Relaxed point defects in MgSnAsP (I212121)

Each is one defect in a periodic cell, named by the atoms that it adds and removes. Nearby atoms may have rearranged, and its site needn't be the most stable one. Unless it was free, the lattice is the bulk crystal's, which may come from another functional.

One interstitial B atom (As12BMg12P12Sn12, charge +3), loosely relaxed in r2SCAN+rVV10:
49
Lattice="-2.967 -9.016 -5.8371 2.967 -9.016 5.8371 -11.8681 0 0" pbc="T T T"
Mg -8.944 -7.514 -4.468
Mg -2.881 -7.439 -4.481
Sn -5.573 -10.486 -4.38
Sn -11.942 -10.415 -4.248
As -7.439 -11.812 -3.086
As -7.468 -6.025 -2.954
As -1.503 -12.054 -2.881
As -10.395 -8.906 -2.859
As -4.264 -8.912 -2.866
As -1.518 -5.918 -2.901
Sn -6.023 -13.643 -1.465
Sn -5.943 -7.514 -1.474
Sn -11.816 -13.497 -1.396
Mg -8.961 -10.421 -1.354
Sn -11.91 -7.416 -1.398
Mg -3.024 -4.425 -1.423
Mg -2.925 -10.533 -1.345
Mg -8.833 -4.598 -1.273
P -4.533 -12.09 -0.142
P -4.411 -6.066 -0.093
P -1.412 -3.02 -0.055
P -7.468 -15.016 0.007
P -1.453 -14.963 0.016
P -10.286 -12.071 0.007
P -7.414 -8.954 -0.022
P -1.441 -8.973 -0.014
P -10.368 -0.061 0.015
P -10.364 -6.059 0.07
P -7.216 -2.799 0.151
P -4.803 -0.647 0.342
B -5.62 -2.2 1.082
Sn -3.058 -13.543 1.331
Mg -5.974 -10.568 1.272
Mg 0.059 -10.519 1.304
Sn -2.98 -7.555 1.335
Mg -5.897 -4.748 1.365
Mg 0.023 -4.523 1.395
Sn -8.83 -13.499 1.508
Sn -8.902 -7.551 1.459
As -1.491 -12.033 2.75
As -4.614 -8.948 2.78
As 1.479 -9.109 2.948
As -1.533 -6.039 2.858
As -7.231 -12.043 2.983
As -7.403 -6.036 2.96
Sn -3.065 -10.519 4.057
Mg 0.213 -7.309 4.249
Sn -8.809 -10.564 4.401
Mg -5.958 -7.534 4.488

One interstitial B atom (As12BMg12P12Sn12, charge +1), loosely relaxed in r2SCAN+rVV10:
49
Lattice="-2.967 -9.016 -5.8371 2.967 -9.016 5.8371 -11.8681 0 0" pbc="T T T"
Sn -11.941 -10.502 -4.476
Sn -5.811 -10.404 -4.508
Mg -3.024 -7.546 -4.52
Mg -8.86 -7.563 -4.418
As -7.172 -12.166 -2.989
As -1.531 -12.054 -2.971
As -10.359 -9.101 -2.982
As -4.432 -8.988 -2.909
As -7.449 -6.089 -2.866
As -1.612 -6.09 -2.884
Sn -11.928 -13.612 -1.498
Mg -2.991 -10.552 -1.464
Sn -11.856 -7.573 -1.493
Mg -8.965 -10.65 -1.436
Mg -8.951 -4.553 -1.429
Mg -2.882 -4.432 -1.344
Sn -5.823 -7.45 -1.249
Sn -5.923 -13.421 -0.989
P -10.406 -12.188 -0.07
P -7.507 -9.071 -0.129
P -1.431 -9.09 -0.085
P -7.503 -2.946 -0.075
P -1.394 -2.881 -0.068
P -1.563 -15.01 -0.034
P -10.439 -6.097 -0.032
P -7.452 -15 0.139
P -4.34 -11.962 0.185
P -4.08 -5.635 0.554
Mg 0.025 -10.618 1.317
Sn -8.95 -7.62 1.332
Mg 0.007 -4.49 1.308
Mg -6.039 -10.458 1.377
Sn -2.879 -7.704 1.398
Mg -6.153 -4.413 1.408
Sn -9.005 -13.552 1.518
Sn -2.964 -13.604 1.541
B -3.261 -4.819 2.036
As -7.442 -6.098 2.842
As -1.414 -12.063 2.929
As -7.433 -12.022 2.899
As -4.488 -9.032 2.912
As 1.359 -9.01 2.862
As -1.679 -5.811 2.939
Sn -8.885 -10.42 4.331
Sn -2.97 -10.569 4.362
Mg -0.061 -7.492 4.421
Mg -5.878 -7.442 4.418
P -1.52 -9.07 5.783
P -7.397 -8.973 5.762

One interstitial B atom (As12BMg12P12Sn12, charge -1), loosely relaxed in r2SCAN+rVV10:
49
Lattice="-2.967 -9.016 -5.8371 2.967 -9.016 5.8371 -11.8681 0 0" pbc="T T T"
P -13.398 -9.049 -5.726
Sn -5.769 -10.376 -4.452
Mg -2.962 -7.481 -4.385
Mg -8.915 -7.476 -4.286
Sn -12.033 -10.484 -4.12
As -7.837 -11.732 -3.798
As -4.299 -9.041 -2.791
As -7.374 -5.946 -2.803
As -1.536 -5.945 -2.826
As -1.606 -12.086 -2.673
As -10.375 -9.019 -2.724
Mg -8.678 -10.7 -1.562
Sn -11.84 -13.689 -1.425
Sn -6.279 -13.219 -1.389
Sn -5.911 -7.571 -1.397
Sn -11.828 -7.385 -1.365
Mg -3.021 -4.445 -1.297
Mg -8.79 -4.34 -1.289
Mg -2.962 -10.537 -1.099
P -10.187 -12.205 -0.194
P -1.529 -15.2 -0.078
P -7.409 -9.07 -0.016
P -4.501 -6.065 0.018
P -1.433 -2.931 -0.014
P -7.373 -15.043 0.106
P -4.455 -12.151 0.109
P -1.446 -8.837 0.069
P -10.293 -5.946 0.087
P -4.635 -0.112 0.055
P -7.49 -2.625 0.171
B -5.709 -1.856 0.371
Mg 0.247 -10.488 1.003
Mg -6.245 -4.698 1.243
Sn -2.906 -13.643 1.343
Mg -5.86 -10.525 1.416
Sn -8.916 -7.601 1.438
Sn -8.87 -13.585 1.472
Sn -2.967 -7.425 1.522
Mg -0.033 -4.494 1.473
As -1.003 -12.233 2.426
As -7.354 -12.015 2.936
As 1.383 -9.094 2.884
As -4.308 -9.129 2.972
As -7.331 -6.239 2.987
As -1.635 -5.812 3.025
Sn -2.541 -10.83 3.93
Mg -0.23 -7.551 4.339
Sn -8.864 -10.498 4.402
Mg -5.784 -7.685 4.628

One interstitial B atom (As12BMg12P12Sn12, atomic moments summing to 0.4 μB), loosely relaxed in r2SCAN+rVV10:
49
Lattice="-2.967 -9.016 -5.8371 2.967 -9.016 5.8371 -11.8681 0 0" pbc="T T T"
Mg -8.698 -7.854 -4.481
Mg -3.059 -7.671 -4.546
Sn -11.906 -10.557 -4.44
Sn -6.145 -10.642 -3.562
As -1.602 -12.032 -2.973
As -1.584 -6.166 -2.97
As -7.497 -6.09 -2.982
As -10.339 -9.142 -2.89
As -4.437 -8.932 -2.681
As -7.795 -12.141 -2.332
Sn -11.853 -7.542 -1.473
Mg -8.918 -4.504 -1.464
Mg -2.961 -4.507 -1.48
Sn -11.957 -13.54 -1.445
Sn -5.973 -13.683 -1.312
Mg -2.91 -10.525 -1.321
Sn -5.942 -7.337 -1.328
Mg -9.15 -10.445 -0.973
P -1.472 -2.816 -0.357
P -4.203 -0.408 -0.202
P -1.54 -15.081 -0.056
P -4.425 -12.14 -0.072
P -10.472 -5.947 -0.068
P -1.455 -8.963 0.024
P -7.467 -8.815 0.014
P -7.444 -2.987 -0.039
P -7.35 -15.233 0.101
P -4.417 -5.901 0.065
B -3.001 -1.871 0.135
P -10.549 -12.21 0.171
Mg -5.934 -10.505 1.154
Mg -0.164 -4.38 1.23
Sn -8.915 -13.693 1.434
Sn -3.001 -13.611 1.377
Sn -2.992 -7.498 1.4
Sn -8.937 -7.331 1.403
Mg -5.877 -4.332 1.43
Mg -0.08 -10.54 1.451
As -7.299 -12.075 2.683
As -10.376 -8.964 2.784
As -4.587 -9.002 2.79
As -1.552 -12.094 2.866
As -1.49 -5.957 2.854
As -7.381 -5.908 2.907
Sn -8.773 -10.498 4.121
Sn -3.089 -10.552 4.265
Mg -0.029 -7.541 4.344
Mg -5.958 -7.506 4.418
P -7.413 -9.092 5.749

One interstitial B atom (As12BMg12P12Sn12, charge +2, atomic moments summing to 0.5 μB), loosely relaxed in r2SCAN+rVV10:
49
Lattice="-2.967 -9.016 -5.8371 2.967 -9.016 5.8371 -11.8681 0 0" pbc="T T T"
Mg -8.916 -7.532 -4.466
Mg -2.888 -7.416 -4.461
Sn -5.592 -10.47 -4.381
Sn -11.939 -10.438 -4.324
As -7.471 -11.721 -3.019
As -1.513 -12.046 -2.896
As -10.402 -8.937 -2.886
As -4.261 -8.904 -2.855
As -7.471 -6.015 -2.94
As -1.518 -5.905 -2.877
Sn -6.049 -13.634 -1.537
Sn -5.941 -7.505 -1.463
Sn -11.826 -13.492 -1.413
Sn -11.893 -7.435 -1.42
Mg -3.035 -4.397 -1.399
Mg -2.94 -10.549 -1.344
Mg -8.991 -10.408 -1.328
Mg -8.789 -4.56 -1.239
P -4.544 -12.119 -0.152
P -4.401 -6.057 -0.082
P -7.44 -15.032 0.009
P -1.459 -14.972 0.002
P -10.296 -12.086 0.017
P -1.44 -8.986 -0.031
P -7.417 -8.949 -0.011
P -10.353 -6.059 0.05
P -1.403 -3.025 -0.027
P -10.408 -0.029 0.007
P -7.202 -2.785 0.143
P -4.806 -0.637 0.329
B -5.6 -2.211 1.076
Sn -3.057 -13.55 1.326
Mg -5.975 -10.585 1.26
Mg 0.045 -10.531 1.305
Sn -2.97 -7.564 1.33
Mg -5.853 -4.693 1.375
Mg 0.022 -4.56 1.413
Sn -8.818 -13.523 1.5
Sn -8.896 -7.536 1.464
As -1.497 -12.044 2.749
As -4.633 -8.947 2.749
As 1.475 -9.112 2.939
As -1.507 -6.101 2.882
As -7.387 -6.012 2.946
As -7.232 -12.049 2.987
Sn -3.048 -10.487 4.051
Mg 0.182 -7.386 4.31
Sn -8.817 -10.567 4.404
Mg -5.956 -7.529 4.484

One interstitial Cl atom (As12ClMg12P12Sn12, charge +1), loosely relaxed in r2SCAN+rVV10:
49
Lattice="-2.967 -9.016 -5.8371 2.967 -9.016 5.8371 -11.8681 0 0" pbc="T T T"
Sn -11.843 -10.336 -4.553
Mg -8.793 -7.539 -4.546
Mg -2.925 -7.508 -4.42
Sn -5.897 -10.539 -4.347
As -10.362 -8.877 -2.977
As -7.437 -12.034 -2.869
As -13.326 -11.775 -2.931
As -4.406 -8.987 -2.878
As -7.496 -6.022 -2.885
As -1.482 -5.928 -2.897
Sn -12.084 -13.972 -1.534
Mg -9.099 -10.596 -1.478
Sn -5.871 -13.478 -1.401
Sn -11.899 -7.489 -1.398
Sn -5.973 -7.532 -1.419
P -11.66 -11.627 -1.268
Mg -2.992 -10.439 -1.279
Mg -2.947 -4.468 -1.286
Mg -8.755 -4.573 -1.14
P -7.468 -9.095 -0.107
P -7.344 -15.01 -0.034
P -4.527 -6.005 -0.003
P -7.341 -2.872 0.044
P -4.408 -0.141 -0.01
P -1.646 -15.195 0.058
P -4.406 -12.058 0.055
P -1.533 -8.864 0.063
P -10.367 -6.101 0.062
P -1.4 -2.995 0.106
Cl -9.581 -11.875 0.669
Mg -0.077 -10.642 1.145
Mg -5.927 -10.491 1.364
Sn -8.935 -7.705 1.379
Mg -5.939 -4.45 1.413
Sn -2.981 -13.564 1.486
Sn -3.008 -7.399 1.45
Mg 0.083 -4.55 1.468
Sn -8.366 -13.76 1.854
As 1.372 -9.183 2.828
As -7.433 -6.11 2.775
As -1.382 -12.066 2.873
As -4.463 -8.978 2.915
As -1.433 -5.997 2.968
As -7.103 -11.976 3.184
Sn -2.919 -10.536 4.332
Sn -8.926 -10.551 4.402
Mg -0.047 -7.672 4.384
Mg -5.941 -7.47 4.425
P -7.477 -8.964 5.735

One interstitial Cl atom (As12ClMg12P12Sn12, atomic moments summing to 0.5 μB), relaxed in r2SCAN+rVV10:
49
Lattice="-2.967 -9.016 -5.8371 2.967 -9.016 5.8371 -11.8681 0 0" pbc="T T T"
Sn -11.811 -10.186 -4.597
Mg -8.734 -7.512 -4.529
Mg -2.884 -7.547 -4.368
Sn -5.889 -10.555 -4.347
As -13.359 -11.516 -3.037
As -10.309 -8.827 -2.957
As -7.441 -12.056 -2.88
As -1.455 -5.942 -2.863
As -4.422 -9.008 -2.848
As -7.528 -5.988 -2.819
Sn -12.461 -14.076 -1.792
Mg -9.216 -10.705 -1.513
Sn -5.859 -13.473 -1.397
P -11.747 -11.752 -1.36
Sn -6.007 -7.562 -1.413
Sn -11.86 -7.474 -1.358
Mg -2.937 -4.464 -1.276
Mg -2.981 -10.416 -1.234
Mg -8.775 -4.526 -1.076
P -7.5 -9.17 -0.143
P -7.314 -15.017 -0.023
P -4.528 -6.026 -0.019
P -4.388 -0.14 -0.012
P -4.373 -12.08 0.073
P -1.503 -8.858 0.086
P -10.345 -6.102 0.111
P -1.368 -3.018 0.13
P -7.331 -2.817 0.07
P -1.628 -15.254 0.199
Cl -9.637 -11.985 0.642
Mg -0.063 -10.714 1.06
Mg -5.912 -10.498 1.353
Sn -8.873 -7.723 1.382
Mg -5.954 -4.475 1.397
Sn -2.964 -13.606 1.527
Sn -2.986 -7.385 1.456
Mg 0.199 -4.499 1.575
Sn -8.346 -13.778 1.871
As 1.357 -9.185 2.796
As -7.446 -6.082 2.779
As -1.366 -12.061 2.874
As -4.45 -8.969 2.909
As -1.409 -5.983 2.978
As -7.104 -11.965 3.193
Sn -2.903 -10.53 4.327
Sn -8.948 -10.538 4.395
Mg 0 -7.644 4.425
Mg -5.932 -7.407 4.376
P -7.478 -8.896 5.655

One interstitial Cl atom (As32ClMg32P32Sn32, charge -1), relaxed in r2SCAN+rVV10:
129
Lattice="-11.8681 0 11.6742 11.8681 0 11.6742 0 12.0213 11.6742" pbc="T T T"
As -1.409 0.045 2.94
Sn -2.948 1.517 4.405
Sn 2.965 1.511 4.402
Mg -0.003 4.516 4.476
P -4.446 0.073 5.844
P 1.481 0.056 5.84
P -1.481 2.976 5.856
Sn 0.002 1.511 7.285
As -7.452 0 8.741
As 4.375 0.034 8.743
As -4.409 2.992 8.746
As 1.527 3.024 8.752
As -1.527 6.012 8.759
Sn -5.944 4.431 10.249
Sn -0.004 4.507 10.233
Sn 5.937 4.506 10.237
Mg -8.901 1.512 10.277
Mg -2.957 1.499 10.298
Mg 2.955 1.52 10.31
Mg 8.9 1.509 10.302
Mg -2.994 7.535 10.267
Mg 2.964 7.524 10.303
P -1.374 9.11 11.649
P 7.419 0.008 11.676
P -7.458 3.016 11.684
P -1.446 3.014 11.67
P 4.449 3.059 11.681
P -4.451 5.787 11.683
P 1.486 5.963 11.666
Mg -5.943 1.501 13.046
Mg 5.934 1.508 13.041
Mg 0.001 7.514 13.02
Mg -0.001 1.511 13.071
Sn -2.957 4.426 13.114
Sn -8.896 4.509 13.128
Sn 2.964 4.514 13.112
Sn -2.946 10.534 13.142
As -7.375 0.001 14.612
As -1.449 0.008 14.615
As 4.465 0.004 14.589
As -10.426 3.014 14.603
As -4.492 2.979 14.612
As 1.444 3.024 14.606
As 7.379 3 14.602
As -7.375 6.024 14.599
As -1.471 6.02 14.571
As 4.479 6.024 14.588
As 1.422 9.018 14.579
As -4.455 9.075 14.794
Sn -2.977 1.51 16.088
Sn 2.97 1.519 16.072
Mg -5.921 4.518 16.14
Mg -0.019 4.537 16.131
Mg 5.925 4.507 16.129
Sn -8.905 7.519 16.074
Sn -2.949 7.511 16.132
Sn 2.938 7.519 16.055
Sn 8.902 7.51 16.068
Mg -0.001 10.527 16.148
Mg 5.933 10.515 16.164
Mg -5.967 10.564 16.206
P -4.461 0.07 17.515
P 1.482 0.07 17.514
P -7.415 2.976 17.498
P -1.478 2.967 17.51
P 4.449 2.969 17.518
P -4.449 6.049 17.544
P 7.412 6.047 17.487
P -10.387 6.066 17.516
P 1.483 6.056 17.514
P -7.426 8.959 17.527
P -1.441 8.957 17.545
P 4.415 8.958 17.488
Sn 5.943 1.515 18.949
Mg -8.898 4.515 18.869
Mg -2.957 4.507 18.888
Mg 2.985 4.536 18.886
Mg 8.889 4.517 18.88
Sn 5.92 7.511 18.907
Mg -2.966 10.514 18.852
Mg 2.967 10.528 18.87
Sn -5.955 1.516 18.957
Sn -0.002 1.52 18.962
Sn -5.935 7.512 18.967
Sn 0.033 7.518 18.982
As 7.431 9.077 20.244
As -4.413 3.012 20.425
As 1.525 3.034 20.423
As -7.459 6.006 20.441
As -1.511 6.012 20.44
As -10.321 9.033 20.412
As -4.407 9.029 20.432
As -1.526 12.009 20.414
As 4.437 6.009 20.456
As 1.546 9.031 20.452
Sn 0.004 4.513 21.922
Sn -11.797 10.547 21.921
Sn -5.936 10.529 21.907
Sn 0 10.533 21.91
Sn 5.915 10.531 21.89
Mg -2.964 7.517 21.982
Mg 2.969 7.514 21.999
P -1.485 3.058 23.348
P -4.448 5.964 23.351
P 1.485 5.963 23.362
Cl 7.421 8.745 23.355
P -7.421 9.075 23.351
P -1.484 9.075 23.352
P 4.344 9.108 23.382
P -10.34 12.019 23.353
P -4.448 11.98 23.352
P 1.442 12.019 23.351
Mg 0.014 1.52 24.71
Mg -5.937 7.518 24.709
Mg 0.003 7.524 24.715
Sn -2.969 4.505 24.798
Mg 5.962 7.543 24.767
Sn -8.902 10.533 24.8
Sn -2.966 10.528 24.802
Sn 2.897 10.545 24.784
As -1.441 6.017 26.261
As -4.494 9.016 26.271
As 1.421 9.02 26.292
Mg 0 10.528 27.834
P -1.471 8.957 29.177
Mg 2.968 10.53 30.533
Mg -2.934 10.56 30.49
Sn 0.003 7.519 30.639
As -1.499 12.017 32.111

One interstitial Al atom (AlAs12Mg12P12Sn12, charge -1), loosely relaxed in r2SCAN+rVV10:
49
Lattice="-2.967 -9.016 -5.8371 2.967 -9.016 5.8371 -11.8681 0 0" pbc="T T T"
P -13.416 -9.08 -5.762
P -7.528 -8.899 -5.361
Mg -2.999 -7.465 -4.429
Sn -5.863 -10.436 -4.28
Sn -12.07 -10.508 -4.147
Mg -8.978 -7.341 -4.098
As -7.383 -12.031 -2.929
As -4.306 -8.999 -2.779
As -1.612 -5.886 -2.849
As -1.66 -12.094 -2.703
As -10.491 -8.98 -2.748
As -7.407 -5.865 -2.691
Mg -8.76 -10.448 -1.47
Sn -11.907 -13.688 -1.409
Sn -5.979 -13.556 -1.371
Sn -5.89 -7.494 -1.366
Sn -11.971 -7.393 -1.354
Mg -3.196 -4.331 -1.378
Mg -8.919 -4.381 -1.214
Mg -2.991 -10.535 -1.124
Al -6.054 -1.406 -0.52
P -10.155 -12.197 -0.296
P -1.607 -15.284 -0.18
P -7.348 -8.988 0.042
P -1.566 -2.905 -0.011
P -7.414 -15.064 0.077
P -4.532 -12.133 0.104
P -1.511 -8.877 0.111
P -10.381 -6.008 0.074
P -4.498 -5.983 0.08
P -7.584 -2.885 0.309
Mg 0.261 -10.529 0.902
Sn -3.014 -13.758 1.29
Sn -8.915 -13.542 1.428
Mg -0.084 -4.482 1.401
Mg -5.896 -10.504 1.517
Sn -8.866 -7.529 1.455
Mg -6.017 -4.495 1.474
Sn -3.056 -7.478 1.579
As -0.889 -12.613 2.035
As 1.425 -9.113 2.805
As -7.397 -12.045 2.949
As -7.321 -6.13 2.994
As -1.463 -6.015 2.991
As -4.24 -9.272 3.125
Sn -1.586 -10.435 3.28
Sn -8.928 -10.523 4.394
Mg -0.24 -7.825 4.396
Mg -5.852 -7.693 4.534

One interstitial Al atom (AlAs12Mg12P12Sn12, atomic moments summing to 0.5 μB), loosely relaxed in r2SCAN+rVV10:
49
Lattice="-2.967 -9.016 -5.8371 2.967 -9.016 5.8371 -11.8681 0 0" pbc="T T T"
P -13.403 -9.097 -5.768
P -7.51 -9.006 -5.517
Mg -2.995 -7.52 -4.423
Sn -5.896 -10.516 -4.291
Sn -12.013 -10.542 -4.217
Mg -8.921 -7.41 -4.192
As -7.4 -12.072 -2.896
As -1.585 -5.986 -2.856
As -10.442 -9.015 -2.808
As -4.37 -9.019 -2.813
As -1.637 -12.061 -2.739
As -7.4 -5.912 -2.748
Mg -8.789 -10.483 -1.455
Sn -11.915 -13.647 -1.43
Sn -11.942 -7.48 -1.367
Sn -5.919 -7.521 -1.368
Sn -5.948 -13.552 -1.334
Mg -3.022 -4.486 -1.273
Mg -3.004 -10.512 -1.178
Mg -8.917 -4.447 -1.245
Al -6.303 -1.192 -0.705
P -10.151 -12.248 -0.273
P -1.543 -15.172 -0.083
P -7.385 -9.012 0.042
P -1.511 -2.947 0.042
P -7.398 -15.062 0.088
P -4.484 -12.108 0.12
P -10.397 -6.053 0.06
P -4.51 -6.027 0.085
P -1.506 -8.936 0.15
P -7.521 -2.905 0.193
Mg 0.316 -10.614 0.944
Sn -2.944 -13.658 1.379
Sn -8.905 -7.558 1.446
Mg -0.041 -4.515 1.428
Sn -8.911 -13.583 1.464
Mg -5.941 -10.537 1.496
Mg -6.006 -4.492 1.456
Sn -3.06 -7.461 1.586
As -0.929 -12.457 2.379
As 1.421 -9.133 2.867
As -7.396 -6.093 2.947
As -7.404 -12.076 2.959
As -1.459 -6.017 3.011
Sn -1.605 -10.063 3.134
As -4.458 -9.125 3.121
Sn -8.911 -10.558 4.422
Mg -0.12 -7.684 4.472
Mg -5.969 -7.549 4.563

One interstitial Al atom (AlAs32Mg32P32Sn32, charge +3), relaxed in r2SCAN+rVV10:
129
Lattice="-11.8681 0 11.6742 11.8681 0 11.6742 0 12.0213 11.6742" pbc="T T T"
As -1.37 0.051 2.936
Sn -2.958 1.509 4.395
Sn 2.979 1.495 4.383
Mg 0 4.509 4.451
P -4.453 0.063 5.82
P 1.486 0.062 5.83
P -1.476 2.957 5.822
Sn -5.922 1.491 7.307
Sn -0.002 1.504 7.267
As -1.548 0.012 8.725
As 4.374 0.052 8.682
As -4.396 3.015 8.741
As 1.515 3.018 8.729
As -1.514 6.001 8.729
Sn -5.94 4.485 10.215
Sn 0 4.509 10.217
Mg -8.892 1.5 10.299
Mg -2.97 1.508 10.306
Mg 2.953 1.536 10.282
Mg -2.952 7.485 10.28
Mg 2.969 7.512 10.306
Mg 8.896 1.527 10.352
P 1.405 0.004 11.593
P 4.423 3.088 11.628
P -4.423 5.932 11.625
P -1.405 9.017 11.591
P -7.418 3.053 11.666
P -1.482 3.067 11.663
P 1.481 5.953 11.664
Mg -5.933 1.499 13.02
Mg -0.048 1.512 13.035
Mg 5.897 1.653 13.02
Mg -5.897 7.372 13.012
Mg 0.048 7.509 13.034
Sn -2.975 4.49 13.108
Sn 2.975 4.532 13.11
Sn -2.717 10.47 13.113
As -4.424 9.027 14.512
As -7.369 0.004 14.58
As -1.455 0.006 14.59
As -10.413 3.004 14.597
As -4.495 3 14.582
As 1.465 2.98 14.568
As 7.401 3.003 14.587
As -7.399 6.021 14.582
As -1.467 6.043 14.568
As 4.496 6.022 14.584
As 1.456 9.014 14.589
Sn -2.97 1.512 16.063
Mg -5.943 4.502 16.11
Mg 0 4.512 16.129
Mg 5.944 4.522 16.114
Sn -8.91 7.509 16.069
Sn 2.971 7.511 16.064
Sn 8.89 7.528 16.059
Mg 0.038 10.505 16.15
Mg 5.934 10.522 16.128
Sn 2.907 1.602 16.207
Sn -2.908 7.423 16.205
Mg -5.935 10.519 16.229
P 1.465 0.04 17.541
P -4.448 0.051 17.494
P -7.423 2.972 17.489
P -1.483 2.967 17.498
P 4.491 2.986 17.539
P -4.491 6.036 17.537
P -10.392 6.061 17.495
P 1.483 6.057 17.498
P 7.424 6.051 17.491
P -7.417 8.955 17.495
P -1.465 8.984 17.54
P 4.449 8.972 17.496
Mg -8.907 4.511 18.85
Mg 8.907 4.508 18.85
Mg 2.946 10.505 18.834
Sn -5.918 1.533 18.9
Mg -2.956 4.487 18.895
Mg 2.956 4.538 18.895
Sn 5.92 7.491 18.901
Mg -2.988 10.525 18.87
Sn -0.038 1.523 18.98
Sn -5.947 7.527 18.981
Sn 0.038 7.502 18.98
As 1.522 3.009 20.432
As -7.473 6.003 20.417
As -1.52 6.015 20.431
As -10.32 9.007 20.399
As -4.416 9.032 20.429
As 7.497 8.973 20.357
As -7.454 12.008 20.429
As -4.418 2.985 20.453
As 4.419 6.039 20.453
As 1.554 9.035 20.464
Sn 5.936 10.525 21.668
Sn -5.929 4.535 21.891
Sn 0.001 4.512 21.902
Sn -11.806 10.533 21.866
Sn -5.935 10.52 21.92
Sn -0.062 10.509 21.868
Mg -2.977 7.52 21.974
Mg 2.974 7.498 22.027
P -4.451 5.968 23.343
P -7.421 9.061 23.341
P -1.501 9.07 23.343
P -10.367 11.971 23.342
P -4.447 11.979 23.34
P -1.48 3.065 23.36
P 1.482 5.959 23.36
P 4.53 9.224 23.436
P 7.34 11.825 23.438
Mg 0.049 1.533 24.676
Mg -5.934 7.522 24.697
Mg -0.048 7.488 24.677
Sn -2.963 4.53 24.782
Sn 2.965 4.492 24.781
Sn -8.887 10.517 24.786
Sn -2.981 10.525 24.787
Sn 2.717 10.573 24.789
Al 5.934 10.525 24.877
As 4.424 12.014 26.192
As -1.454 6.018 26.274
As -4.498 9.018 26.256
As 1.37 8.97 26.285
Mg -0.037 10.537 27.826
P -1.484 8.96 29.18
Mg -2.944 10.541 30.508
Mg 2.986 10.516 30.543
Sn 0.003 7.516 30.615
As -1.553 12.011 32.139

One interstitial Al atom (AlAs32Mg32P32Sn32, charge +1), relaxed in r2SCAN+rVV10:
129
Lattice="-11.8681 0 11.6742 11.8681 0 11.6742 0 12.0213 11.6742" pbc="T T T"
As -1.41 0.058 2.945
Sn -2.963 1.534 4.422
Sn 2.975 1.518 4.412
Mg 0.001 4.532 4.481
P -4.436 0.038 5.829
P 1.487 0.066 5.846
P -1.47 2.977 5.852
Sn 0.012 1.521 7.288
As -1.493 5.982 8.716
As -7.451 0.008 8.767
As -1.493 0.01 8.77
As 4.403 0.015 8.757
As -4.418 2.998 8.754
As 1.546 3.02 8.755
Sn 0.021 4.513 10.226
Mg -8.891 1.521 10.316
Mg -2.977 1.488 10.288
Mg 2.973 1.517 10.316
Sn -5.915 4.507 10.264
Sn 5.937 4.524 10.258
Mg 2.969 7.539 10.323
Sn 0.004 10.558 10.256
P 7.39 0.034 11.632
P -1.441 3.005 11.637
P -7.429 3.064 11.702
P 4.452 3.063 11.685
P 1.506 5.953 11.675
P -1.574 8.979 11.743
P -4.333 6.095 11.753
Mg -5.947 1.504 13.038
Mg 0.019 1.494 13.061
Mg 5.929 1.542 13.057
Sn -2.941 4.38 13.104
Sn 2.986 4.514 13.131
Mg 0.128 7.52 13.056
Al -2.954 7.536 13.164
As -7.366 0.018 14.62
As -1.44 0.013 14.61
As 4.5 0.021 14.601
As -10.42 3.02 14.621
As -4.504 2.987 14.62
As 1.449 3.018 14.602
As 7.387 3.022 14.609
As -7.385 6.014 14.623
As -1.484 6.045 14.621
As 4.498 6.029 14.603
As -4.424 9.026 14.62
As 1.469 9.045 14.621
Sn -2.957 1.504 16.095
Sn 2.974 1.519 16.091
Sn -8.903 7.531 16.09
Sn 2.984 7.526 16.089
Sn 8.908 7.527 16.085
Mg -5.928 4.523 16.16
Mg 0.049 4.514 16.181
Mg 5.939 4.526 16.157
Mg -5.967 10.548 16.181
Mg 0.012 10.538 16.155
Mg 5.948 10.525 16.154
Sn -2.955 7.535 16.32
P -4.448 0.059 17.524
P 1.489 0.066 17.522
P -7.405 2.969 17.519
P -1.482 2.999 17.502
P 4.461 2.971 17.522
P -10.377 6.074 17.521
P 1.494 6.083 17.532
P 7.421 6.076 17.524
P -7.411 8.975 17.53
P 4.459 8.982 17.521
P -4.49 6.047 17.611
P -1.423 9.02 17.617
Sn 0.008 1.54 18.947
Sn 5.942 1.497 18.947
Mg -8.89 4.522 18.87
Mg -2.946 4.506 18.92
Mg 2.985 4.524 18.892
Mg 8.883 4.497 18.87
Mg 2.973 10.534 18.87
Mg -2.974 10.554 18.925
Sn -5.932 1.511 18.961
Sn -5.964 7.541 19.026
Sn 0.049 7.519 19.028
Sn 5.926 7.518 18.958
As -1.504 0.037 20.424
As -4.427 3.027 20.438
As 1.532 3.03 20.441
As 7.441 9.074 20.39
As -7.479 6.008 20.466
As -1.51 6.02 20.463
As 4.422 6.019 20.455
As -10.341 9.038 20.451
As -4.409 9.038 20.466
As 1.563 9.05 20.471
Mg 8.913 7.532 21.817
Sn 0.017 4.521 21.936
Sn -5.935 10.538 21.936
Sn 0.012 10.532 21.936
Sn 5.927 10.542 21.901
Mg -2.942 1.552 21.957
Mg -2.959 7.528 22.007
Mg 2.983 7.518 22.003
P -1.476 3.07 23.365
P -4.444 5.974 23.365
P 1.494 5.98 23.372
P -7.412 9.076 23.369
P -1.475 9.08 23.367
P 4.446 9.103 23.356
P -10.355 11.995 23.375
P -4.442 11.987 23.368
P 1.496 11.994 23.363
Mg 0.032 1.537 24.709
Mg -5.924 7.527 24.722
Mg 0.006 7.529 24.725
Mg 5.829 7.544 24.74
Sn -2.958 4.527 24.806
Sn 2.962 4.513 24.806
Sn -8.877 10.545 24.804
Sn -2.961 10.528 24.807
Sn 2.962 10.543 24.808
Sn 8.898 10.69 24.773
As -1.438 6.033 26.279
As -4.482 9.022 26.279
As 1.45 9.029 26.281
Mg 0.007 10.532 27.834
P -1.474 8.977 29.197
Mg -2.938 10.557 30.542
Sn 0.021 7.536 30.632
Mg 2.967 10.535 30.564
